Relaxed structures from a DFT study of interstitial O near the interface of amorphous HfO2 on amorphous InGaZn4O7

They can include metastable forms and reference structures, such as a clean host or a free molecule. Learned potentials proposed many of the starting structures, and made any amorphous part.

A periodic cell (Ga11Hf40In11O158Zn44), relaxed in r2SCAN:
264
Lattice="11 0 0 0 11 0 0 0 26.5684" pbc="T T T"
O 4.398 8.613 0.131
O 10.959 7.126 0.562
O 2.954 6.475 0.66
In 1.487 2.532 0.838
O 6.774 8.972 0.92
O 9.718 9.506 0.885
Zn 7.344 7.114 1.117
Zn 0.15 10.801 1.052
O 6.177 5.556 1.325
Zn 5.907 1.795 1.434
Zn 2.863 8.369 1.442
O 1.87 9.973 1.43
O 1.301 4.488 1.467
O 5.18 10.979 1.537
In 7.987 10.514 1.594
O 10.862 1.586 2.017
Zn 4.424 6.014 1.972
Zn 3.328 0.06 2.135
Zn 10.16 7.928 2.183
O 7.799 1.444 2.32
O 2.63 1.86 2.465
Zn 5.539 9.137 2.51
O 5.398 3.244 2.583
O 8.898 4.127 2.675
Zn 6.923 4.365 2.703
Ga 9.301 2.364 2.775
O 8.42 7.258 2.788
O 4.234 7.801 2.872
Zn 1.466 5.173 3.218
O 3.449 5.416 3.609
O 0.107 6.498 3.65
O 7.047 9.953 3.584
Zn 0.986 1.835 3.706
In 3.733 3.212 3.738
O 10.26 9.169 3.908
O 3.98 10.577 3.996
In 9.036 5.71 4.123
Zn 5.78 0.235 4.368
O 1.715 3.52 4.434
O 9.956 1.87 4.512
Zn 8.207 8.694 4.471
O 7.086 4.872 4.63
Ga 3.617 7.041 4.598
O 2.185 8.344 4.56
Zn 10.139 10.935 4.718
Ga 0.399 7.945 4.763
O 5.024 2.052 5.026
O 1.266 0.292 5.076
Ga 2.732 10.023 5.155
Zn 6.366 3.349 5.478
O 8.264 7.191 5.674
O 5.046 7.369 5.709
Zn 1.035 4.679 5.911
O 10.039 4.95 5.859
Zn 9.551 3.058 6.103
Zn 6.518 6.128 6.103
O 8.89 10.371 6.095
O 2.371 6.079 6.255
O 6.002 10.833 6.372
Ga 1.173 1.341 6.63
O 0.083 7.917 6.566
O 7.761 2.405 6.726
Zn 5.36 8.974 6.738
Zn 4.663 1.288 6.756
Ga 7.686 0.488 6.923
O 0.451 2.984 6.912
O 5.338 4.479 6.879
O 3.289 9.482 6.867
In 9.454 6.559 7.324
O 2.842 1.117 7.387
Zn 10.198 9.545 7.366
Zn 3.695 5.275 7.467
Zn 1.981 7.639 7.538
O 0.098 0.28 7.691
O 7.612 5.504 7.966
O 6.341 8.328 8.339
In 6.562 3.631 8.43
Ga 2.645 10.439 8.444
O 5.217 1.991 8.499
O 7.703 0.254 8.734
Zn 0.634 3.865 8.71
O 10.672 5.547 8.722
O 9.402 8.364 8.743
O 3.486 6.878 8.827
O 1.447 9.063 8.818
O 2.596 4.125 8.863
Zn 3.307 2.336 9.197
Ga 0.22 0.901 9.434
Zn 4.629 8.331 9.443
Zn 5.743 0.494 9.575
In 6.716 6.432 9.601
O 4.182 10.224 9.567
O 2.028 0.748 9.815
O 10.653 2.575 9.782
In 7.715 9.314 9.785
O 5.324 4.865 10.033
In 10.954 8.912 10.317
Zn 8.212 1.327 10.44
O 7.327 3.099 10.426
In 3.27 5.495 10.431
O 10.098 10.846 10.38
Ga 10.246 5.882 10.453
O 6.035 7.958 10.849
O 8.401 6.099 10.874
O 4.023 2.092 11.048
O 0.51 7.065 11.078
O 6.872 10.923 11.055
Zn 5.526 3.341 11.395
O 8.93 8.84 11.495
In 3.321 10.924 11.492
Zn 10.667 2.595 11.742
Zn 8.353 4.263 11.673
O 10.352 4.517 11.708
O 1.571 9.734 11.882
O 2.219 4.598 12.023
O 3.696 6.851 12.08
Zn 2.055 7.904 12.173
Zn 9.42 10.595 12.247
O 9.02 1.549 12.294
Zn 2.579 2.652 12.271
Zn 8.293 7.363 12.55
Ga 5.162 7.876 12.569
O 4.713 9.673 12.574
O 0.916 1.751 12.904
Zn 6.396 10.694 12.912
Zn 0.505 5.445 13.033
O 5.076 3.979 13.218
O 3.597 0.817 13.413
O 6.548 6.969 13.42
O 8.132 4.058 13.595
Zn 3.374 5.037 13.64
O 6.488 1.542 13.674
Zn 1.07 10.821 13.652
O 1.393 7.069 13.782
Ga 8.208 2.219 13.878
O 9.561 6.654 13.863
O 10.213 9.948 13.881
Zn 6.447 5.016 14.057
O 2.809 3.125 14.232
Zn 10.756 8.103 14.345
O 7.21 9.553 14.274
Hf 4.689 2.103 14.531
O 10.896 4.258 14.579
Zn 4.08 10.155 14.569
O 4.531 8.134 14.722
O 2.174 9.649 14.838
Hf 1.036 2.636 14.93
O 9.324 1.547 15.192
Hf 9.3 5.256 15.354
Hf 2.583 7.671 15.415
Hf 8.777 10.327 15.384
O 1.009 0.791 15.548
O 3.068 5.699 15.497
Hf 6.549 7.842 15.509
O 7.303 5.905 15.631
O 4.758 0.553 15.917
O 5.824 3.472 15.962
O 8.496 8.343 16.131
O 4.38 3.323 16.16
O 0.66 7.913 16.175
O 8.288 3.799 16.335
O 7.518 0.492 16.501
O 10.275 9.985 16.633
O 1.666 3.32 16.765
Hf 1.341 10.25 16.844
O 5.433 6.585 17.023
O 5.915 9.115 16.996
O 9.844 6.015 17.134
O 2.944 8.774 17.157
Hf 8.682 2.072 17.309
Hf 3.182 4.659 17.259
Hf 6.682 4.829 17.473
Hf 10.12 8.021 17.494
Hf 5.828 0.095 17.597
O 1.964 0.687 18.05
O 10.225 3.508 18.218
Hf 4.516 7.959 18.168
O 10.186 1.021 18.259
O 4.882 4.324 18.424
O 2.968 6.318 18.416
Hf 0.9 2.283 18.491
O 7.311 3.01 18.468
O 0.394 9.357 18.647
O 7.744 5.944 18.816
O 7.561 0.442 18.946
O 8.767 8.718 18.932
O 4.758 9.908 18.95
O 5.084 1.524 19.152
O 2.315 3.848 19.155
Hf 9.618 5.154 19.244
O 0.234 6.792 19.309
Hf 9.363 10.647 19.579
O 5.624 7.449 19.847
Hf 4.222 3.252 20.046
Hf 1.825 5.703 20.16
Hf 7.676 7.71 20.301
Hf 7.254 2.063 20.383
Hf 1.091 8.839 20.415
Hf 4.38 0.014 20.532
O 0.683 2.011 20.505
O 8.659 3.745 20.545
O 2.418 10.358 20.59
O 9.039 1.198 20.843
O 10.987 4.686 20.786
O 2.701 7.582 20.759
O 9.001 6.464 21.003
O 5.886 3.471 21.105
O 10.884 10.381 21.059
O 3.371 1.716 21.171
O 3.531 4.947 21.218
O 8.353 9.575 21.289
O 6.186 0.54 21.394
Hf 10.103 2.793 21.57
Hf 4.702 7.421 21.695
Hf 1.621 0.771 21.875
O 4.724 9.485 21.882
O 10.981 7.998 22.07
O 6.725 8.021 22.169
O 1.402 5.914 22.37
Hf 10.194 5.931 22.546
O 5.756 5.916 22.635
O 7.758 2.501 22.696
Hf 6.608 10.071 22.705
O 1.677 3.169 22.9
Hf 9.914 9.886 22.865
O 10.849 1.157 22.961
Hf 6.531 4.092 22.998
O 1.617 9.741 23.023
O 10.287 3.953 23.243
Hf 2.9 4.6 23.152
O 3.608 7.346 23.4
O 8.269 5.49 23.486
Hf 1.578 7.716 23.451
O 4.616 3.486 23.639
O 8.297 10.885 23.582
O 2.415 0.973 23.802
O 8.883 8.246 23.768
Hf 7.118 7.106 24.103
O 5.724 0.605 24.231
Hf 0.505 2.466 24.515
O 10.981 6.735 24.496
O 6.089 8.918 24.508
Hf 7.742 1.514 24.657
O 2.473 5.672 24.849
O 10.772 9.715 24.772
Hf 4.077 1.878 24.867
Zn 9.124 4.149 24.941
O 7.178 3.586 24.999
Hf 1.85 10.428 25.031
O 9.532 2.098 25.129
O 5.618 6.12 25.257
O 2.136 8.407 25.294
O 2.388 2.942 25.545
Hf 3.92 7.149 25.48
Hf 9.867 8.118 25.656
O 3.673 0.036 25.801
O 10.975 4.118 25.759
O 8.194 7.041 25.921
O 0.826 0.904 26.057
Hf 5.567 10.182 26.074
O 7.275 0.4 26.329
Zn 5.908 4.408 26.287
O 5.098 2.616 26.399
Hf 1.098 5.659 26.399

A periodic cell (Ga11Hf40In11O158Zn44), relaxed in r2SCAN:
264
Lattice="11 0 0 0 11 0 0 0 26.5684" pbc="T T T"
O 4.362 8.604 0.141
O 10.929 7.108 0.546
O 2.93 6.461 0.662
In 1.45 2.499 0.856
O 6.753 8.956 0.919
O 9.7 9.486 0.866
Zn 7.33 7.101 1.119
Zn 0.14 10.771 1.065
O 6.164 5.545 1.335
Zn 5.898 1.78 1.437
O 1.252 4.465 1.476
Zn 2.838 8.353 1.454
O 1.84 9.951 1.507
O 5.155 10.968 1.532
In 7.975 10.496 1.592
O 10.844 1.559 2.033
Zn 4.411 6.017 1.969
Zn 3.31 0.048 2.158
Zn 10.159 7.918 2.174
O 7.791 1.426 2.329
O 2.616 1.852 2.479
Zn 5.522 9.13 2.515
O 5.401 3.228 2.591
O 8.894 4.117 2.682
Zn 6.919 4.361 2.706
Ga 9.288 2.352 2.785
O 8.419 7.252 2.784
O 4.22 7.795 2.879
Zn 1.463 5.17 3.215
O 3.442 5.412 3.609
O 0.111 6.511 3.646
O 7.036 9.945 3.581
Zn 0.978 1.838 3.72
In 3.73 3.209 3.739
O 10.252 9.177 3.903
O 3.989 10.579 4.011
In 9.043 5.709 4.122
Zn 5.788 0.242 4.374
O 1.713 3.523 4.442
O 9.957 1.878 4.523
Zn 8.207 8.69 4.456
O 7.092 4.882 4.628
Ga 3.61 7.037 4.61
O 2.186 8.355 4.575
Zn 10.141 10.939 4.722
Ga 0.399 7.961 4.76
O 5.027 2.061 5.033
O 1.269 0.296 5.09
Ga 2.738 10.031 5.169
Zn 6.365 3.362 5.473
O 8.276 7.199 5.67
O 5.05 7.382 5.707
Zn 1.052 4.696 5.915
O 10.053 4.966 5.862
Zn 9.566 3.074 6.108
Zn 6.529 6.147 6.096
O 8.894 10.39 6.103
O 2.389 6.1 6.254
O 6.013 10.848 6.376
Ga 1.185 1.359 6.636
O 0.093 7.942 6.568
O 7.772 2.425 6.73
Zn 5.369 8.987 6.736
Zn 4.681 1.302 6.768
Ga 7.693 0.506 6.932
O 0.467 3.005 6.925
O 5.353 4.508 6.871
O 3.3 9.495 6.883
In 9.469 6.583 7.325
O 2.856 1.136 7.389
Zn 10.207 9.573 7.368
Zn 3.717 5.31 7.474
Zn 1.998 7.678 7.537
O 0.092 0.318 7.698
O 7.632 5.536 7.968
O 6.353 8.35 8.338
In 6.592 3.663 8.409
O 5.239 2.027 8.498
Ga 2.671 10.47 8.463
O 7.705 0.28 8.746
Zn 0.65 3.897 8.716
O 10.69 5.578 8.728
O 9.406 8.397 8.745
O 3.495 6.914 8.832
O 1.456 9.106 8.822
O 2.613 4.159 8.872
Zn 3.322 2.37 9.194
Ga 0.243 0.941 9.435
Zn 4.642 8.369 9.444
Zn 5.758 0.554 9.619
In 6.743 6.473 9.605
O 4.206 10.265 9.585
O 2.047 0.794 9.818
O 10.674 2.612 9.807
In 7.712 9.354 9.795
O 5.351 4.905 10.006
In 10.953 8.953 10.308
Zn 8.28 1.369 10.423
O 7.381 3.135 10.404
In 3.296 5.525 10.436
O 10.108 10.893 10.376
Ga 10.283 5.925 10.462
O 6.063 8.019 10.849
O 8.433 6.13 10.879
O 4.075 2.108 11.028
O 6.916 0.005 11.096
O 0.545 7.118 11.064
Zn 5.579 3.366 11.336
In 3.346 0.005 11.522
O 8.946 8.874 11.488
Zn 8.412 4.287 11.658
O 10.412 4.563 11.723
Zn 10.768 2.644 11.765
O 1.61 9.811 11.899
O 2.283 4.617 12.056
O 3.731 6.91 12.068
Zn 2.089 7.974 12.143
Zn 9.422 10.634 12.234
O 9.088 1.605 12.301
Zn 2.735 2.692 12.37
Zn 8.315 7.4 12.553
Ga 5.18 7.966 12.573
O 4.728 9.761 12.581
Zn 6.395 10.793 12.949
O 1.017 1.832 12.954
O 5.137 4.018 13.126
Zn 0.541 5.488 13.068
O 6.554 7.02 13.401
O 3.718 0.96 13.46
O 8.174 4.108 13.586
Zn 3.476 5.137 13.6
O 1.424 7.145 13.746
Zn 1.074 10.88 13.676
O 6.543 1.62 13.802
O 10.265 9.966 13.829
Ga 8.272 2.276 13.862
O 9.584 6.67 13.862
Zn 6.464 5.091 13.964
O 7.206 9.555 14.239
Zn 10.788 8.122 14.329
O 2.933 3.228 14.36
O 10.92 4.289 14.628
Zn 4.094 10.286 14.603
Hf 4.795 2.279 14.66
O 4.54 8.226 14.704
O 2.192 9.746 14.882
Hf 1.127 2.715 14.964
O 9.293 1.542 15.211
Hf 8.805 10.234 15.345
Hf 9.295 5.291 15.372
O 3.082 5.779 15.414
Hf 2.588 7.73 15.412
Hf 6.523 7.865 15.515
O 0.99 0.887 15.601
O 7.269 5.902 15.591
O 5.036 3.909 15.928
O 4.795 0.733 16.011
O 8.513 8.301 16.101
O 0.676 7.84 16.158
O 8.266 3.815 16.327
O 7.655 0.241 16.589
O 10.348 9.934 16.555
O 1.81 3.35 16.791
Hf 1.36 10.311 16.874
O 5.39 6.588 17.002
O 5.889 9.128 16.987
Hf 3.36 4.672 17.108
Hf 8.7 1.998 17.192
O 9.841 6.018 17.167
O 2.925 8.81 17.18
Hf 6.554 4.75 17.31
O 6.593 2.368 17.437
Hf 10.163 8.027 17.495
Hf 5.895 0.174 17.672
O 1.993 0.735 18.076
O 10.218 3.471 18.121
Hf 4.518 7.997 18.157
O 10.166 0.988 18.254
O 2.965 6.255 18.311
Hf 0.917 2.325 18.49
O 4.869 4.253 18.464
O 7.289 3.014 18.574
O 0.373 9.417 18.637
O 7.655 5.835 18.728
O 8.762 8.706 18.912
O 7.538 0.447 19.039
O 4.787 9.941 18.957
O 2.311 3.809 19.21
Hf 9.517 5.09 19.179
O 5.111 1.509 19.324
O 0.286 6.895 19.324
Hf 9.367 10.638 19.577
O 5.612 7.442 19.826
Hf 4.184 3.231 20.088
Hf 1.836 5.689 20.066
Hf 7.648 7.692 20.269
O 8.632 3.634 20.434
Hf 1.056 8.77 20.381
O 0.667 1.98 20.493
Hf 7.195 1.956 20.544
O 2.724 7.567 20.65
O 2.396 10.31 20.564
Hf 4.348 10.965 20.58
O 10.943 4.679 20.707
O 9.028 1.124 20.922
O 8.968 6.407 20.92
O 10.87 10.34 21.054
O 3.33 1.67 21.221
O 5.861 3.459 21.15
O 3.544 5.013 21.198
O 8.316 9.518 21.288
O 6.141 0.475 21.509
Hf 10.097 2.758 21.534
Hf 4.659 7.352 21.667
Hf 1.593 0.706 21.859
O 4.7 9.411 21.895
O 10.922 7.994 22.073
O 6.701 7.936 22.153
O 1.363 5.934 22.321
Hf 10.186 5.899 22.468
O 7.706 2.475 22.69
O 5.682 5.878 22.683
Hf 6.584 9.962 22.747
Hf 9.855 9.877 22.841
O 10.838 1.154 22.941
O 1.677 3.239 22.942
Hf 6.478 4.075 23.026
O 1.64 9.723 23.011
Hf 2.904 4.667 23.138
O 10.253 3.938 23.184
O 8.235 5.476 23.442
O 3.538 7.287 23.371
Hf 1.511 7.71 23.463
O 8.249 10.874 23.576
O 4.569 3.476 23.661
O 2.349 0.99 23.807
O 8.788 8.275 23.788
Hf 7.08 7.056 24.115
O 5.681 0.574 24.284
Hf 0.504 2.455 24.498
O 10.92 6.716 24.471
O 6.018 8.864 24.519
Hf 7.711 1.492 24.667
O 10.757 9.667 24.723
Hf 4.033 1.872 24.882
Zn 9.107 4.135 24.899
O 2.427 5.667 24.859
O 7.16 3.571 25.005
Hf 1.815 10.42 25.016
O 9.51 2.084 25.089
O 5.571 6.096 25.279
O 2.108 8.399 25.296
Hf 3.882 7.15 25.475
O 2.357 2.912 25.595
Hf 9.824 8.094 25.638
O 10.944 4.106 25.729
O 3.621 0.02 25.809
O 8.169 6.986 25.917
O 0.782 0.87 26.057
Hf 5.527 10.176 26.083
O 7.26 0.38 26.339
Zn 5.883 4.39 26.302
O 5.078 2.6 26.405
Hf 1.063 5.63 26.406

A periodic cell (Ga11Hf40In11O158Zn44, charge +1, net moment 1 μB), relaxed in r2SCAN:
264
Lattice="11 0 0 0 11 0 0 0 26.5684" pbc="T T T"
O 4.368 8.609 0.121
O 10.923 7.11 0.55
O 2.925 6.47 0.667
In 1.397 2.517 0.867
O 6.73 8.96 0.939
O 9.688 9.479 0.875
Zn 7.33 7.116 1.136
Zn 0.102 10.787 1.057
O 6.155 5.567 1.349
O 1.858 9.988 1.329
Zn 2.839 8.371 1.447
Zn 5.92 1.782 1.453
O 1.232 4.483 1.48
O 5.154 10.991 1.509
In 7.97 10.48 1.62
O 10.81 1.558 2.034
Zn 4.397 6.028 1.985
Zn 3.297 0.069 2.114
Zn 10.146 7.912 2.185
O 7.766 1.427 2.328
O 2.587 1.856 2.473
O 5.355 3.252 2.537
Zn 5.503 9.137 2.539
O 8.864 4.121 2.685
Zn 6.891 4.369 2.723
Ga 9.26 2.359 2.799
O 8.404 7.261 2.792
O 4.188 7.809 2.875
Zn 1.444 5.185 3.222
O 3.43 5.415 3.611
O 0.092 6.523 3.644
O 7.019 9.95 3.59
Zn 0.955 1.847 3.726
In 3.704 3.214 3.734
O 10.243 9.19 3.9
O 3.966 10.586 3.97
In 9.021 5.718 4.129
Zn 5.763 0.248 4.375
O 1.692 3.534 4.435
O 9.94 1.883 4.526
Zn 8.2 8.722 4.502
O 7.063 4.887 4.626
Ga 3.581 7.038 4.628
O 2.167 8.369 4.558
Zn 10.138 10.946 4.735
Ga 0.383 7.97 4.763
O 5.017 2.077 5.011
O 1.258 0.307 5.084
Ga 2.73 10.042 5.155
Zn 6.358 3.368 5.498
O 8.259 7.2 5.675
O 5.04 7.396 5.693
Zn 1.038 4.706 5.916
O 10.039 4.973 5.86
Zn 9.557 3.082 6.119
Zn 6.509 6.157 6.104
O 8.872 10.374 6.093
O 2.385 6.114 6.239
O 5.996 10.861 6.366
Ga 1.175 1.369 6.635
O 0.081 7.943 6.569
O 7.762 2.426 6.725
Zn 5.356 8.994 6.737
Zn 4.671 1.321 6.759
Ga 7.681 0.507 6.926
O 0.46 3.017 6.922
O 5.341 4.517 6.875
O 3.293 9.506 6.867
In 9.457 6.587 7.331
O 2.848 1.143 7.377
Zn 10.202 9.578 7.374
Zn 3.703 5.315 7.478
Zn 1.984 7.685 7.54
O 0.063 0.336 7.684
O 7.621 5.538 7.969
O 6.345 8.353 8.332
In 6.579 3.672 8.421
O 5.23 2.034 8.492
Ga 2.669 10.478 8.454
O 7.696 0.282 8.738
Zn 0.641 3.9 8.719
O 10.684 5.582 8.727
O 9.397 8.399 8.744
O 3.479 6.921 8.829
O 1.438 9.124 8.805
O 2.605 4.165 8.868
Zn 3.312 2.375 9.195
Ga 0.235 0.943 9.428
Zn 4.637 8.37 9.439
Zn 5.754 0.558 9.61
In 6.741 6.476 9.61
O 4.201 10.268 9.576
O 2.04 0.799 9.807
O 10.67 2.614 9.809
In 7.707 9.359 9.793
O 5.344 4.909 10.007
In 10.948 8.954 10.305
Zn 8.277 1.372 10.42
O 7.376 3.138 10.408
In 3.288 5.529 10.435
O 10.101 10.893 10.368
Ga 10.282 5.927 10.464
O 6.057 8.023 10.846
O 8.431 6.13 10.881
O 4.07 2.108 11.025
O 6.911 0.009 11.089
O 0.55 7.122 11.056
Zn 5.575 3.365 11.337
In 3.346 0.008 11.516
O 8.942 8.876 11.487
Zn 8.413 4.287 11.661
O 10.413 4.565 11.726
Zn 10.773 2.645 11.766
O 1.611 9.816 11.896
O 2.284 4.615 12.059
O 3.728 6.907 12.073
Zn 2.088 7.977 12.139
Zn 9.423 10.636 12.228
O 9.092 1.606 12.297
Zn 2.739 2.692 12.377
Zn 8.312 7.401 12.552
Ga 5.178 7.967 12.567
O 4.723 9.762 12.581
Zn 6.395 10.79 12.941
O 1.02 1.837 12.965
O 5.141 4.014 13.127
Zn 0.552 5.482 13.066
O 6.549 7.02 13.401
O 3.722 0.966 13.458
O 8.18 4.108 13.594
Zn 3.486 5.145 13.591
O 1.42 7.147 13.743
Zn 1.074 10.886 13.672
O 6.548 1.615 13.8
O 10.266 9.973 13.827
Ga 8.275 2.274 13.856
O 9.579 6.673 13.865
Zn 6.467 5.09 13.966
O 7.202 9.554 14.238
Zn 10.785 8.125 14.316
O 2.944 3.234 14.374
O 10.93 4.292 14.635
Zn 4.095 10.289 14.598
Hf 4.804 2.277 14.656
O 4.537 8.231 14.71
O 2.192 9.756 14.883
Hf 1.137 2.719 14.969
O 9.289 1.542 15.211
Hf 8.801 10.242 15.336
Hf 9.299 5.289 15.367
O 3.092 5.786 15.408
Hf 2.585 7.734 15.401
Hf 6.523 7.864 15.506
O 0.986 0.897 15.617
O 7.274 5.903 15.594
O 5.061 3.916 15.928
O 4.799 0.737 16.015
O 8.509 8.306 16.1
O 0.672 7.857 16.153
O 8.275 3.82 16.344
O 7.655 0.242 16.592
O 10.336 9.946 16.557
O 1.824 3.349 16.806
Hf 1.352 10.307 16.867
O 5.396 6.58 17.007
O 5.888 9.127 16.984
Hf 3.376 4.67 17.089
Hf 8.705 1.995 17.19
O 9.842 6.017 17.169
O 2.918 8.8 17.182
Hf 6.56 4.748 17.308
O 6.601 2.37 17.445
Hf 10.147 8.03 17.476
Hf 5.896 0.169 17.667
O 1.995 0.716 18.089
O 10.235 3.471 18.131
Hf 4.519 7.999 18.147
O 10.167 0.991 18.269
O 2.961 6.236 18.307
Hf 0.93 2.312 18.493
O 4.875 4.245 18.466
O 7.298 3.013 18.583
O 0.356 9.413 18.636
O 7.672 5.855 18.76
O 8.764 8.691 18.919
O 7.544 0.436 19.044
O 4.79 9.935 18.96
O 2.318 3.784 19.24
Hf 9.543 5.082 19.182
O 5.119 1.501 19.334
O 0.291 6.88 19.338
Hf 9.373 10.625 19.576
O 5.609 7.424 19.814
Hf 4.189 3.218 20.082
Hf 1.856 5.681 20.053
Hf 7.654 7.63 20.235
O 8.639 3.621 20.441
Hf 1.06 8.753 20.362
Hf 7.206 1.941 20.536
O 0.68 1.966 20.506
O 2.734 7.564 20.64
O 2.408 10.287 20.582
Hf 4.359 10.951 20.586
O 10.959 4.665 20.713
O 9.032 1.105 20.934
O 8.977 6.378 20.96
O 10.884 10.329 21.06
O 3.341 1.652 21.24
O 5.869 3.443 21.157
O 3.579 5.038 21.186
O 8.329 9.499 21.298
O 6.158 0.46 21.515
Hf 10.104 2.74 21.529
Hf 4.667 7.33 21.647
Hf 1.601 0.684 21.863
O 4.726 9.386 21.89
O 6.719 7.891 22.13
O 10.945 7.991 22.073
O 1.379 5.936 22.321
Hf 10.233 5.888 22.468
O 7.722 2.464 22.714
O 5.695 5.86 22.693
Hf 6.633 9.912 22.693
Hf 9.88 9.84 22.838
O 10.856 1.169 22.955
O 1.744 3.271 22.99
Hf 6.475 4.052 23.011
Hf 2.958 4.716 23.136
O 1.639 9.736 23.052
O 10.294 3.928 23.18
O 3.547 7.254 23.366
O 8.238 5.401 23.52
Hf 1.528 7.719 23.464
O 8.27 10.838 23.586
O 4.59 3.474 23.672
O 2.348 0.993 23.831
O 8.816 8.222 23.764
Hf 7.087 7.048 24.113
O 5.694 0.614 24.303
Hf 0.554 2.467 24.488
O 10.944 6.708 24.478
O 6.062 8.87 24.498
Hf 7.698 1.433 24.657
O 10.752 9.659 24.742
Hf 4.016 1.859 24.845
Zn 9.111 4.092 24.86
O 2.448 5.647 24.877
O 9.496 2.141 25.086
O 7.142 3.52 25.053
Hf 1.813 10.414 25.073
O 5.58 6.095 25.281
O 2.117 8.385 25.298
Hf 3.881 7.141 25.483
Hf 9.827 8.083 25.645
O 2.407 2.887 25.652
O 10.971 4.093 25.724
O 3.644 0.033 25.801
O 8.152 7.007 25.925
O 0.746 0.895 26.04
Hf 5.544 10.168 26.077
O 7.295 0.345 26.337
Zn 5.909 4.441 26.322
O 5.176 2.63 26.387
Hf 1.067 5.641 26.407
